Relaxed crystal structures

K3Ho(PO4)2 (P21/m), relaxed in r2SCAN:
{"group": "P2_1/m", "cell": {"a": 7.357, "b": 5.605, "c": 9.327, "beta": 90.85}, "sites": [["K", "2e", 0.0034, 0.25, 0.1911], ["K", "2e", 0.298, 0.25, 0.9197], ["K", "2e", 0.8652, 0.25, 0.588], ["Ho", "2e", 0.5059, 0.25, 0.289], ["P", "2e", 0.3152, 0.25, 0.5733], ["P", "2e", 0.7286, 0.25, 0.909], ["O", "2e", 0.2147, 0.25, 0.4265], ["O", "2e", 0.5183, 0.25, 0.5387], ["O", "2e", 0.6681, 0.25, 0.0669], ["O", "2e", 0.9351, 0.25, 0.8983], ["O", "4f", 0.2646, 0.0257, 0.6607], ["O", "4f", 0.349, 0.5257, 0.1673]]}

BPO4 (I-4), relaxed in r2SCAN:
{"group": "I-4", "cell": {"a": 4.348, "c": 6.656}, "sites": [["P", "2a", 0, 0, 0], ["B", "2c", 0, 0.5, 0.25], ["O", "8g", 0.1391, 0.2585, 0.1268]]}

BPO4 (P2/c), relaxed in r2SCAN:
{"group": "P2/c", "cell": {"a": 9.88, "b": 4.491, "c": 7.904, "beta": 90.51}, "sites": [["B", "2e", 0, 0.9626, 0.25], ["P", "2f", 0.5, 0.5385, 0.25], ["P", "4g", 0.167, 0.2399, 0.0161], ["B", "4g", 0.6673, 0.7418, 0.5159], ["O", "4g", 0.2884, 0.0505, 0.9662], ["O", "4g", 0.1093, 0.152, 0.1875], ["O", "4g", 0.0546, 0.232, 0.8821], ["O", "4g", 0.7836, 0.5608, 0.4666], ["O", "4g", 0.6138, 0.6556, 0.6805], ["O", "4g", 0.5597, 0.7376, 0.3874]]}
